Relaxed point defects in Ge2SeS (P21/m)

Each is one defect in a periodic cell, named by the atoms that it adds and removes. Nearby atoms may have rearranged, and its site needn't be the most stable one. Unless it was free, the lattice is the bulk crystal's, which may come from another functional.

One interstitial Si atom (Ge24S12Se12Si, charge +2), loosely relaxed in r2SCAN+rVV10:
49
Lattice="-8.9981 3.7075 -0.0279 0 11.1226 0 4.6326 0 -10.7098" pbc="T T T"
Ge -1.161 6.527 -10.069
Ge -1.178 10.124 -10.108
Ge -1.504 2.755 -9.541
Ge 2.892 6.551 -9.452
Ge 2.76 2.582 -9.415
S 0.326 8.336 -9.362
Ge 2.986 10.145 -9.435
S 0.096 4.581 -9.181
S 0.1 12.071 -9.23
S -4.509 4.637 -9.118
S -4.466 12.014 -9.098
S -4.873 8.276 -8.856
Si -2.718 8.366 -8.713
Se -2.245 2.78 -7.094
Se 2.211 6.495 -7.013
Se -2.313 6.605 -7.028
Se -2.346 10.088 -6.979
Se 2.251 10.201 -6.999
Se 2.146 2.709 -6.93
Ge -3.967 4.667 -6.787
Ge 0.481 4.655 -6.817
Ge 0.563 8.361 -6.829
Ge 0.442 11.986 -6.81
Ge -3.985 12.072 -6.754
Ge -3.611 8.333 -5.619
Ge -4.889 2.775 -4
Ge -0.453 2.771 -4.003
Ge -0.353 6.407 -4.01
Ge -0.336 10.27 -3.974
Ge -4.992 6.439 -3.935
Ge -5.002 10.212 -3.919
Se -6.644 4.617 -3.681
Se -2.136 4.65 -3.712
Se -6.668 8.331 -3.741
Se -2.132 12.036 -3.698
Se -6.633 12.074 -3.663
Se -1.995 8.348 -3.619
S -4.355 2.81 -1.645
S 0.078 2.818 -1.613
S -4.341 6.506 -1.569
S 0.102 6.499 -1.63
S -4.337 10.212 -1.58
S 0.119 10.218 -1.57
Ge -7.386 8.363 -1.347
Ge -2.747 4.614 -1.228
Ge -7.361 4.675 -1.219
Ge -7.341 12.091 -1.208
Ge -2.762 12.169 -1.226
Ge -2.807 8.388 -1.068

One interstitial Si atom (Ge24S12Se12Si, charge +4), loosely relaxed in r2SCAN+rVV10:
49
Lattice="-8.9981 3.7075 -0.0279 0 11.1226 0 4.6326 0 -10.7098" pbc="T T T"
Ge -1.228 6.262 -10.392
Ge -1.148 10.403 -10.424
Ge -1.423 2.769 -9.603
Ge 2.824 2.597 -9.456
Ge 3.1 6.451 -9.373
S -4.264 8.274 -9.379
Ge 2.924 10.053 -9.413
S 0.131 4.601 -9.261
S 0.217 12.084 -9.275
S -4.555 4.558 -9.222
S -0.514 8.375 -9.183
S -4.373 12.011 -9.178
Si -2.461 8.349 -8.229
Se -2.221 2.802 -7.159
Se 2.23 2.753 -6.977
Ge -4.085 4.555 -6.857
Se 2.49 6.341 -6.912
Se -2.33 6.545 -6.863
Se 2.359 10.174 -6.921
Ge 0.559 4.692 -6.844
Se -2.328 10.102 -6.788
Ge 0.535 11.975 -6.828
Ge -3.98 12.162 -6.83
Ge 1.049 8.236 -5.931
Ge -3.815 8.323 -5.521
Ge -0.491 2.803 -4.156
Ge -4.851 2.866 -3.998
Ge -0.385 6.408 -4.001
Ge -0.44 10.284 -4.036
Ge -5.139 6.477 -3.87
Ge -5.059 10.15 -3.852
Se -2.211 12.076 -3.853
Se -2.177 4.686 -3.815
Se -6.718 4.61 -3.682
Se -2.072 8.335 -3.657
Se -6.77 8.365 -3.612
Se -6.588 12.117 -3.644
S -4.298 2.836 -1.668
S -0.053 2.806 -1.72
S -0.036 6.556 -1.615
S -4.237 10.22 -1.56
S -0.167 10.247 -1.628
S -4.314 6.519 -1.539
Ge -2.67 4.608 -1.295
Ge -7.578 4.654 -1.267
Ge -2.62 12.246 -1.346
Ge -7.538 8.368 -1.175
Ge -2.667 8.357 -1.165
Ge -7.606 12.171 -1.124

One interstitial Si atom (Ge24S12Se12Si), loosely relaxed in r2SCAN+rVV10:
49
Lattice="-8.9981 3.7075 -0.0279 0 11.1226 0 4.6326 0 -10.7098" pbc="T T T"
Ge 3.16 6.486 -9.93
S 0.499 3.987 -9.713
Ge -1.465 2.572 -9.593
Ge 2.932 2.676 -9.452
Ge -1.682 10.185 -9.467
Ge 3.094 10.202 -9.548
Ge -1.697 6.586 -9.179
S -4.517 8.326 -9.183
S -4.358 12.075 -9.236
S -4.329 4.552 -9.066
S -0.153 8.429 -9.133
S -0.013 11.868 -9.096
Si 0.048 5.281 -8.119
Se 1.988 6.476 -7.47
Se -2.067 2.813 -7.071
Se 2.31 10.121 -7.103
Se -2.358 10.204 -7.018
Se 2.284 2.681 -6.945
Se -2.54 6.726 -6.809
Ge 0.488 8.419 -6.842
Ge -4.262 8.542 -6.794
Ge -3.897 12.161 -6.843
Ge -3.93 4.605 -6.717
Ge 0.593 11.937 -6.74
Ge 0.608 4.348 -5.964
Ge -4.952 13.891 -4.133
Ge -0.449 2.709 -4.016
Ge -0.42 6.459 -3.98
Ge -0.448 10.167 -4.026
Ge -4.89 6.497 -3.944
Ge -4.765 10.236 -3.882
Se -2.106 4.625 -3.77
Se -6.603 12.012 -3.769
Se -2.212 11.985 -3.794
Se -6.627 4.655 -3.735
Se -2.137 8.331 -3.667
Se -6.508 8.405 -3.598
S -4.355 2.771 -1.812
S 0.117 2.807 -1.679
S 0.101 10.244 -1.676
S -4.377 6.496 -1.603
S 0.093 6.49 -1.599
S -4.339 10.25 -1.527
Ge -7.302 4.676 -1.282
Ge -2.836 4.671 -1.299
Ge -7.333 12.125 -1.298
Ge -2.782 12.123 -1.311
Ge -7.361 8.339 -1.175
Ge -2.82 8.382 -1.223

One interstitial Si atom (Ge24S12Se12Si, charge -2), relaxed in r2SCAN+rVV10:
49
Lattice="-8.9981 3.7075 -0.0279 0 11.1226 0 4.6326 0 -10.7098" pbc="T T T"
S 1.218 4.445 -9.844
Ge 2.804 6.415 -9.502
Ge -1.6 6.567 -9.473
Ge 3.168 10.113 -9.478
Ge 2.855 2.739 -9.399
Ge -1.508 10.225 -9.438
Ge -1.931 2.745 -9.311
S -4.54 8.363 -9.17
S -4.165 4.384 -9.114
S 0.016 8.366 -9.098
S -4.351 11.995 -9.129
S -0.024 12.052 -9.039
Si -0.468 4.602 -8.6
Se -2.393 6.55 -7.071
Se 2.208 6.467 -7.018
Se -2.293 10.142 -7.016
Se 2.329 10.154 -7.031
Se 2.258 2.775 -6.945
Se -2.316 2.605 -6.844
Ge -3.974 4.547 -6.753
Ge -4.075 8.373 -6.807
Ge 0.571 8.355 -6.76
Ge -4.059 11.947 -6.753
Ge 0.594 12.016 -6.75
Ge 0.569 4.654 -6.385
Ge -0.367 2.811 -4.094
Se -2.103 4.675 -4.089
Ge -0.369 6.528 -4.093
Ge -4.976 13.878 -4.055
Ge -0.427 10.219 -4.047
Ge -4.918 6.545 -3.944
Ge -4.912 10.201 -3.866
Se -2.143 8.405 -3.829
Se -2.124 12.073 -3.8
Se -6.621 4.679 -3.678
Se -6.65 12.05 -3.588
Se -6.572 8.361 -3.427
S -4.29 2.838 -1.801
S -4.234 6.493 -1.668
S -0.049 6.532 -1.681
S 0.025 2.806 -1.637
Ge -2.612 4.664 -1.595
S -4.279 10.255 -1.567
S 0.009 10.258 -1.646
Ge -2.683 8.392 -1.329
Ge -2.73 12.15 -1.329
Ge -7.412 4.7 -1.248
Ge -7.49 12.099 -1.126
Ge -7.539 8.391 -0.962

One interstitial Si atom (Ge24S12Se12Si, charge -1, atomic moments summing to 0.6 μB), relaxed in r2SCAN+rVV10:
49
Lattice="-8.9981 3.7075 -0.0279 0 11.1226 0 4.6326 0 -10.7098" pbc="T T T"
S 1.25 4.501 -9.809
Ge 2.868 6.449 -9.509
Ge 3.187 10.127 -9.495
Ge 2.962 2.725 -9.447
Ge -1.648 6.574 -9.382
Ge -1.568 10.184 -9.413
Ge -1.862 2.648 -9.303
S -4.222 4.461 -9.077
S -0.021 8.339 -9.079
S -4.503 8.364 -9.142
S -4.312 12.028 -9.105
S -0.061 12.029 -9.057
Si -0.48 4.573 -8.657
Se 2.294 10.156 -7.069
Se 2.296 2.729 -7.007
Se 2.235 6.497 -7.02
Se -2.39 6.559 -6.983
Se -2.304 10.151 -6.977
Se -2.28 2.645 -6.834
Ge -4.094 8.38 -6.776
Ge 0.585 12.012 -6.756
Ge -3.97 4.561 -6.712
Ge 0.554 8.355 -6.744
Ge -4.029 11.993 -6.723
Ge 0.676 4.625 -6.453
Ge -0.398 2.798 -4.083
Ge -0.393 6.524 -4.051
Ge -4.98 13.881 -4.067
Se -2.119 4.67 -4.026
Ge -4.932 6.522 -3.996
Ge -0.404 10.211 -4.011
Ge -4.92 10.221 -3.918
Se -2.117 8.381 -3.762
Se -2.107 12.063 -3.764
Se -6.638 4.664 -3.717
Se -6.603 8.369 -3.584
Se -6.659 12.052 -3.626
S -4.349 2.824 -1.771
S 0.051 2.826 -1.662
S -4.331 6.517 -1.687
S -0.004 6.506 -1.656
Ge -2.749 4.677 -1.556
S -4.328 10.249 -1.594
S 0.045 10.253 -1.624
Ge -7.378 4.708 -1.267
Ge -2.753 8.392 -1.288
Ge -2.776 12.14 -1.3
Ge -7.446 12.094 -1.159
Ge -7.448 8.394 -1.131

One interstitial Si atom (Ge24S12Se12Si, charge +1, atomic moments summing to 0.5 μB), loosely relaxed in r2SCAN+rVV10:
49
Lattice="-8.9981 3.7075 -0.0279 0 11.1226 0 4.6326 0 -10.7098" pbc="T T T"
Ge -1.326 6.551 -10.059
Ge -1.36 10.003 -10.065
Ge -1.494 2.731 -9.576
Ge 2.878 6.513 -9.451
Ge 2.745 2.602 -9.398
S 0.269 8.314 -9.432
Ge 2.97 10.15 -9.437
S 0.019 4.628 -9.188
S 0.042 12.018 -9.236
S -4.523 4.655 -9.098
S -4.48 11.996 -9.087
S -4.842 8.263 -8.824
Si -2.702 8.299 -8.688
Se -2.255 2.772 -7.128
Se 2.187 6.5 -7.015
Se 2.22 10.194 -7.008
Se 2.106 2.715 -6.921
Se -2.33 6.622 -6.926
Ge 0.52 8.363 -6.908
Se -2.389 10.084 -6.908
Ge -3.962 4.666 -6.771
Ge 0.431 4.664 -6.831
Ge 0.39 11.982 -6.841
Ge -3.996 12.075 -6.746
Ge -3.594 8.378 -5.514
Ge -4.924 2.784 -3.961
Ge -0.367 2.79 -3.969
Ge -4.967 6.424 -4.016
Ge -0.299 6.402 -4.018
Ge -4.971 10.247 -3.942
Ge -0.231 10.316 -3.937
Se -2.086 4.641 -3.757
Se -6.627 8.342 -3.724
Se -2.064 12.071 -3.733
Se -6.657 4.624 -3.617
Se -1.895 8.381 -3.646
Se -6.648 12.079 -3.617
S -4.251 6.531 -1.71
S -4.267 10.213 -1.657
S -4.325 2.817 -1.638
S 0.092 2.834 -1.56
S 0.13 6.465 -1.619
S 0.061 10.208 -1.526
Ge -2.716 4.668 -1.284
Ge -7.327 8.35 -1.339
Ge -2.725 12.143 -1.279
Ge -7.361 4.664 -1.156
Ge -2.745 8.397 -1.175
Ge -7.344 12.085 -1.158

One interstitial Si atom (Ge24S12Se12Si, charge +3, atomic moments summing to 0.6 μB), loosely relaxed in r2SCAN+rVV10:
49
Lattice="-8.9981 3.7075 -0.0279 0 11.1226 0 4.6326 0 -10.7098" pbc="T T T"
Ge -1.129 6.438 -10.108
Ge -1.132 10.163 -10.084
Ge -1.509 2.75 -9.566
Ge 2.781 2.545 -9.481
Ge 2.889 6.586 -9.462
Ge 2.979 10.134 -9.447
S 0.306 8.324 -9.301
S -4.487 4.62 -9.177
S 0.108 4.574 -9.208
S 0.117 12.067 -9.222
S -4.456 12.026 -9.138
S -4.811 8.277 -8.965
Si -2.717 8.332 -8.549
Se -2.257 2.778 -7.126
Se 2.196 2.734 -6.982
Se 2.272 6.47 -7.011
Se -2.316 6.605 -7.002
Se -2.321 10.072 -7
Se 2.307 10.2 -6.995
Ge -4.009 4.644 -6.841
Ge 0.52 4.655 -6.814
Ge 0.636 8.35 -6.781
Ge 0.5 11.998 -6.789
Ge -4.001 12.085 -6.799
Ge -3.647 8.355 -5.546
Ge -4.875 2.778 -4.009
Ge -0.484 2.778 -4.034
Ge -0.374 6.416 -4.002
Ge -0.339 10.267 -3.957
Ge -5.031 6.466 -3.897
Ge -5.043 10.206 -3.873
Se -6.643 4.619 -3.699
Se -2.161 4.666 -3.734
Se -6.708 8.342 -3.694
Se -2.152 12.021 -3.735
Se -6.637 12.087 -3.667
Se -2.012 8.359 -3.58
S -4.342 2.817 -1.662
S 0.032 2.801 -1.633
S 0.072 6.511 -1.625
S 0.119 10.232 -1.559
S -4.357 6.509 -1.531
S -4.379 10.223 -1.527
Ge -7.45 8.357 -1.297
Ge -2.759 12.18 -1.26
Ge -2.729 4.607 -1.245
Ge -7.382 4.694 -1.241
Ge -7.355 12.089 -1.212
Ge -2.826 8.405 -1.03
